Relaxed surfaces of Ca5Ir3O12 (P-62m)

Miller indices refer to the conventional cell with roughly a = 9.3 Å, c = 3.2 Å. A slab's termination, or an adsorbate's site, needn't be the most stable one. Unless it was free, the lattice is the bulk crystal's, which may come from another functional.

A (10-10) slab (10 Ca, 6 Ir and 24 O atoms), relaxed in RPBE:
40
Lattice="3.2479 0 0 0 9.5839 0 0 0 30.8915" pbc="T T F"
O 0 2.423 7.604
O 1.624 4.903 7.782
Ir 1.624 3.155 8.539
Ca 0 0.08 8.904
Ca 0 6.066 8.907
O 1.624 7.935 9.086
O 1.624 1.518 9.731
O 0 3.779 9.657
O 0 6.701 11.202
Ir 1.624 7.938 11.21
O 0 9.164 11.219
Ca 0 2.115 11.41
O 1.624 1.533 13.042
O 0 3.866 13.006
O 1.624 7.9 13.211
Ca 0 6.201 13.65
Ca 0 0.005 14.067
Ir 1.624 3.252 14.094
O 1.624 5.029 15
O 0 2.672 15.146
O 0 7.464 15.746
O 1.624 0.237 15.891
Ca 0 4.797 16.824
Ir 1.624 8.044 16.797
Ca 0 1.409 17.241
O 1.624 3.108 17.681
O 1.624 6.325 17.849
O 0 8.658 17.886
Ca 0 6.907 19.481
O 0 1.909 19.689
Ir 1.624 3.146 19.681
O 0 4.372 19.673
O 1.624 6.31 21.16
O 0 8.571 21.235
O 1.624 3.143 21.806
Ca 0 1.274 21.985
Ca 0 4.872 21.987
Ir 1.624 7.947 22.353
O 1.624 0.111 23.11
O 0 7.215 23.288

A (10-10) slab with O added as an adsorbate (20 Ca, 12 Ir and 49 O atoms), relaxed in RPBE with the first 40 atoms held:
81
Lattice="6.4958 0 0 0 9.5839 0 0 0 30.8915" pbc="T T F"
O 0 2.423 6.354
O 3.248 2.423 6.354
O 1.624 4.903 6.532
O 4.872 4.903 6.532
Ir 1.624 3.155 7.289
Ir 4.872 3.155 7.289
Ca 0 0.08 7.654
Ca 3.248 0.08 7.654
Ca 0 6.066 7.657
Ca 3.248 6.066 7.657
O 1.624 7.935 7.836
O 4.872 7.935 7.836
O 0 3.779 8.407
O 3.248 3.779 8.407
O 1.624 1.518 8.481
O 4.872 1.518 8.481
O 0 6.701 9.952
O 3.248 6.701 9.952
Ir 1.624 7.938 9.96
Ir 4.872 7.938 9.96
O 0 9.164 9.969
O 3.248 9.164 9.969
Ca 0 2.115 10.16
Ca 3.248 2.115 10.16
O 1.624 1.533 11.792
O 4.872 1.533 11.792
O 0 3.866 11.756
O 3.248 3.866 11.756
O 1.624 7.9 11.961
O 4.872 7.9 11.961
Ca 0 6.201 12.4
Ca 3.248 6.201 12.4
Ca 0 0.005 12.817
Ca 3.248 0.005 12.817
Ir 1.624 3.252 12.844
Ir 4.872 3.252 12.844
O 1.624 5.029 13.75
O 4.872 5.029 13.75
O 0 2.672 13.896
O 3.248 2.672 13.896
O 0 7.456 14.507
O 3.248 7.456 14.506
O 1.622 0.231 14.64
O 4.873 0.231 14.64
Ca 0 4.812 15.583
Ca 3.248 4.806 15.577
Ir 1.624 8.04 15.557
Ir 4.871 8.041 15.557
Ca 0 1.41 15.98
Ca 3.248 1.408 15.982
O 1.624 3.115 16.415
O 4.871 3.115 16.415
O 1.621 6.33 16.618
O 4.874 6.33 16.619
O 0 8.658 16.647
O 3.248 8.661 16.637
Ca 3.248 6.913 18.247
Ca 0 6.92 18.278
O -0.001 1.901 18.411
O 3.247 1.906 18.413
Ir 1.624 3.139 18.412
Ir 4.87 3.139 18.412
O 3.247 4.367 18.415
O 6.495 4.368 18.417
O 3.248 8.63 19.912
O 1.636 6.307 19.954
O 4.858 6.307 19.954
O 6.495 8.501 20.086
O 1.624 3.115 20.537
O 4.871 3.115 20.537
Ca -0.001 1.221 20.69
Ca 3.247 1.276 20.725
Ca 0 4.795 20.722
Ca 3.248 4.827 20.72
Ir 1.696 7.944 21.16
Ir 4.8 7.944 21.16
O 1.613 0.127 21.863
O 4.882 0.127 21.863
O 3.247 7.275 22.076
O 0.713 6.985 22.507
O 5.783 6.985 22.507

A (10-10) slab with O added as an adsorbate (20 Ca, 12 Ir and 49 O atoms), relaxed in RPBE with the first 40 atoms held:
81
Lattice="6.4958 0 0 0 9.5839 0 0 0 30.8915" pbc="T T F"
O 0 2.423 6.354
O 3.248 2.423 6.354
O 1.624 4.903 6.532
O 4.872 4.903 6.532
Ir 1.624 3.155 7.289
Ir 4.872 3.155 7.289
Ca 0 0.08 7.654
Ca 3.248 0.08 7.654
Ca 0 6.066 7.657
Ca 3.248 6.066 7.657
O 1.624 7.935 7.836
O 4.872 7.935 7.836
O 0 3.779 8.407
O 3.248 3.779 8.407
O 1.624 1.518 8.481
O 4.872 1.518 8.481
O 0 6.701 9.952
O 3.248 6.701 9.952
Ir 1.624 7.938 9.96
Ir 4.872 7.938 9.96
O 0 9.164 9.969
O 3.248 9.164 9.969
Ca 0 2.115 10.16
Ca 3.248 2.115 10.16
O 1.624 1.533 11.792
O 4.872 1.533 11.792
O 0 3.866 11.756
O 3.248 3.866 11.756
O 1.624 7.9 11.961
O 4.872 7.9 11.961
Ca 0 6.201 12.4
Ca 3.248 6.201 12.4
Ca 0 0.005 12.817
Ca 3.248 0.005 12.817
Ir 1.624 3.252 12.844
Ir 4.872 3.252 12.844
O 1.624 5.029 13.75
O 4.872 5.029 13.75
O 0 2.672 13.896
O 3.248 2.672 13.896
O 3.247 7.462 14.499
O 6.495 7.461 14.499
O 1.625 0.235 14.643
O 4.872 0.235 14.646
Ca 0.005 4.803 15.566
Ca 3.243 4.807 15.567
Ir 1.623 8.04 15.552
Ir 4.871 8.041 15.551
Ca 0.007 1.401 15.991
Ca 3.243 1.404 15.992
O 1.626 3.113 16.44
O 4.871 3.115 16.414
O 1.624 6.32 16.601
O 4.869 6.319 16.599
O 3.247 8.655 16.64
O 6.495 8.65 16.641
Ca 3.246 6.903 18.238
Ca 6.493 6.884 18.239
O 0.016 1.9 18.412
O 3.255 1.916 18.442
Ir 1.631 3.144 18.447
Ir 4.872 3.156 18.388
O 0.003 4.367 18.434
O 3.242 4.376 18.444
O 1.609 6.323 19.902
O 4.868 6.301 19.906
O 0.016 8.543 20.002
O 3.257 8.566 20.016
O 5.006 2.831 20.479
O 1.648 3.126 20.528
Ca 0.085 1.164 20.75
Ca 6.482 4.869 20.819
Ca 3.198 4.963 20.833
Ca 3.27 1.252 20.859
Ir 1.633 7.918 21.124
Ir 4.883 7.913 21.119
O 4.775 3.625 21.771
O 1.656 0.059 21.932
O 4.914 0.06 21.886
O 0.01 7.177 22.049
O 3.259 7.183 22.052

A (10-10) slab with O2H added as an adsorbate (20 Ca, 1 H, 12 Ir and 50 O atoms), relaxed in RPBE with the first 40 atoms held:
83
Lattice="6.4958 0 0 0 9.5839 0 0 0 30.8915" pbc="T T F"
O 0 2.423 6.354
O 3.248 2.423 6.354
O 1.624 4.903 6.532
O 4.872 4.903 6.532
Ir 1.624 3.155 7.289
Ir 4.872 3.155 7.289
Ca 0 0.08 7.654
Ca 3.248 0.08 7.654
Ca 0 6.066 7.657
Ca 3.248 6.066 7.657
O 1.624 7.935 7.836
O 4.872 7.935 7.836
O 0 3.779 8.407
O 3.248 3.779 8.407
O 1.624 1.518 8.481
O 4.872 1.518 8.481
O 0 6.701 9.952
O 3.248 6.701 9.952
Ir 1.624 7.938 9.96
Ir 4.872 7.938 9.96
O 0 9.164 9.969
O 3.248 9.164 9.969
Ca 0 2.115 10.16
Ca 3.248 2.115 10.16
O 1.624 1.533 11.792
O 4.872 1.533 11.792
O 0 3.866 11.756
O 3.248 3.866 11.756
O 1.624 7.9 11.961
O 4.872 7.9 11.961
Ca 0 6.201 12.4
Ca 3.248 6.201 12.4
Ca 0 0.005 12.817
Ca 3.248 0.005 12.817
Ir 1.624 3.252 12.844
Ir 4.872 3.252 12.844
O 1.624 5.029 13.75
O 4.872 5.029 13.75
O 0 2.672 13.896
O 3.248 2.672 13.896
O 0 7.453 14.514
O 3.248 7.454 14.516
O 1.622 0.226 14.647
O 4.874 0.226 14.648
Ca 0.001 4.814 15.572
Ca 3.247 4.811 15.582
Ir 1.624 8.037 15.568
Ir 4.872 8.037 15.568
Ca 0.002 1.415 15.989
Ca 3.247 1.412 15.975
O 1.627 3.137 16.415
O 4.869 3.138 16.396
O 1.62 6.327 16.625
O 4.875 6.327 16.624
O 3.248 8.648 16.65
O 0 8.651 16.651
O 3.247 1.911 18.345
Ca 0 6.882 18.287
Ca 3.245 6.867 18.286
O 0.004 1.952 18.381
Ir 4.889 3.146 18.397
Ir 1.61 3.154 18.42
O 3.252 4.372 18.43
O 6.492 4.371 18.435
O 1.635 6.316 20.003
O 4.865 6.327 19.975
O 6.491 8.536 20.008
O 3.238 8.567 19.972
O 4.834 3.082 20.41
O 1.662 3.134 20.487
Ca 3.225 1.24 20.557
Ca 3.296 4.838 20.873
Ca 6.492 4.896 20.906
Ir 1.607 7.999 21.122
Ir 4.877 7.998 21.115
Ca 6.454 1.708 21.644
O 1.633 0.158 21.869
O 4.822 0.152 21.87
O 3.243 7.287 22.069
O 6.488 7.329 22.094
O 6.33 3.715 22.894
O 5.006 4.42 22.931
H 5.162 5.053 23.655

A (10-10) slab with O2H added as an adsorbate (20 Ca, 1 H, 12 Ir and 50 O atoms), relaxed in RPBE with the first 40 atoms held:
83
Lattice="6.4958 0 0 0 9.5839 0 0 0 30.8915" pbc="T T F"
O 0 2.423 6.354
O 3.248 2.423 6.354
O 1.624 4.903 6.532
O 4.872 4.903 6.532
Ir 1.624 3.155 7.289
Ir 4.872 3.155 7.289
Ca 0 0.08 7.654
Ca 3.248 0.08 7.654
Ca 0 6.066 7.657
Ca 3.248 6.066 7.657
O 1.624 7.935 7.836
O 4.872 7.935 7.836
O 0 3.779 8.407
O 3.248 3.779 8.407
O 1.624 1.518 8.481
O 4.872 1.518 8.481
O 0 6.701 9.952
O 3.248 6.701 9.952
Ir 1.624 7.938 9.96
Ir 4.872 7.938 9.96
O 0 9.164 9.969
O 3.248 9.164 9.969
Ca 0 2.115 10.16
Ca 3.248 2.115 10.16
O 1.624 1.533 11.792
O 4.872 1.533 11.792
O 0 3.866 11.756
O 3.248 3.866 11.756
O 1.624 7.9 11.961
O 4.872 7.9 11.961
Ca 0 6.201 12.4
Ca 3.248 6.201 12.4
Ca 0 0.005 12.817
Ca 3.248 0.005 12.817
Ir 1.624 3.252 12.844
Ir 4.872 3.252 12.844
O 1.624 5.029 13.75
O 4.872 5.029 13.75
O 0 2.672 13.896
O 3.248 2.672 13.896
O 0 7.455 14.513
O 3.248 7.456 14.513
O 1.624 0.228 14.647
O 4.872 0.228 14.648
Ca 0.001 4.81 15.574
Ca 3.247 4.811 15.577
Ir 1.624 8.038 15.566
Ir 4.873 8.038 15.566
Ca 0.002 1.411 15.983
Ca 3.245 1.413 15.985
O 1.623 3.129 16.42
O 4.872 3.13 16.391
O 1.626 6.327 16.621
O 4.872 6.328 16.62
O 3.248 8.653 16.65
O 0 8.651 16.651
Ca 0.006 6.873 18.285
Ca 3.247 6.89 18.279
O 0.002 1.929 18.393
O 3.244 1.931 18.397
Ir 1.62 3.175 18.424
Ir 4.872 3.166 18.39
O 3.252 4.386 18.42
O 6.489 4.383 18.425
O 4.876 6.352 19.949
O 1.621 6.327 20
O 0.014 8.596 19.979
O 3.25 8.593 19.98
O 4.874 3.083 20.398
O 1.614 3.148 20.515
Ca 0.007 1.325 20.714
Ca 3.251 1.323 20.72
Ca 3.275 4.858 20.884
Ca 6.429 4.889 20.979
Ir 1.627 7.995 21.119
Ir 4.881 7.999 21.105
O 1.631 0.162 21.834
O 4.881 0.162 21.827
O 0.007 7.317 22.064
O 3.264 7.321 22.08
O 4.781 4.538 22.633
H 4.301 6.102 23.635
O 4.796 5.285 23.868

A (10-10) slab (20 Ca, 12 Ir and 48 O atoms), relaxed in RPBE with the first 40 atoms held:
80
Lattice="6.4958 0 0 0 9.5839 0 0 0 30.8915" pbc="T T F"
O 0 2.423 6.354
O 3.248 2.423 6.354
O 1.624 4.903 6.532
O 4.872 4.903 6.532
Ir 1.624 3.155 7.289
Ir 4.872 3.155 7.289
Ca 0 0.08 7.654
Ca 3.248 0.08 7.654
Ca 0 6.066 7.657
Ca 3.248 6.066 7.657
O 1.624 7.935 7.836
O 4.872 7.935 7.836
O 0 3.779 8.407
O 3.248 3.779 8.407
O 1.624 1.518 8.481
O 4.872 1.518 8.481
O 0 6.701 9.952
O 3.248 6.701 9.952
Ir 1.624 7.938 9.96
Ir 4.872 7.938 9.96
O 0 9.164 9.969
O 3.248 9.164 9.969
Ca 0 2.115 10.16
Ca 3.248 2.115 10.16
O 1.624 1.533 11.792
O 4.872 1.533 11.792
O 0 3.866 11.756
O 3.248 3.866 11.756
O 1.624 7.9 11.961
O 4.872 7.9 11.961
Ca 0 6.201 12.4
Ca 3.248 6.201 12.4
Ca 0 0.005 12.817
Ca 3.248 0.005 12.817
Ir 1.624 3.252 12.844
Ir 4.872 3.252 12.844
O 1.624 5.029 13.75
O 4.872 5.029 13.75
O 0 2.672 13.896
O 3.248 2.672 13.896
O 0 7.464 14.496
O 3.248 7.464 14.497
O 1.624 0.237 14.641
O 4.872 0.237 14.642
Ir 1.624 8.043 15.548
Ir 4.872 8.043 15.548
Ca 0 4.796 15.574
Ca 3.248 4.796 15.574
Ca 0 1.408 15.991
Ca 3.248 1.408 15.991
O 1.624 3.107 16.431
O 4.872 3.107 16.431
O 1.624 6.323 16.6
O 4.872 6.323 16.6
O 0 8.658 16.637
O 3.248 8.658 16.637
Ca 0 6.906 18.232
Ca 3.247 6.905 18.231
O 0 1.908 18.44
O 3.248 1.909 18.441
Ir 1.624 3.145 18.433
Ir 4.872 3.145 18.432
O 0 4.37 18.424
O 3.248 4.371 18.424
O 1.623 6.31 19.91
O 4.871 6.31 19.91
O 3.246 8.57 19.985
O 6.494 8.57 19.984
O 1.624 3.144 20.556
O 4.872 3.144 20.556
Ca 0 1.274 20.735
Ca 3.247 1.273 20.737
Ca 0 4.873 20.738
Ca 3.247 4.873 20.738
Ir 1.623 7.946 21.102
Ir 4.871 7.946 21.102
O 1.623 0.112 21.858
O 4.872 0.112 21.858
O 3.247 7.216 22.038
O 6.495 7.216 22.038
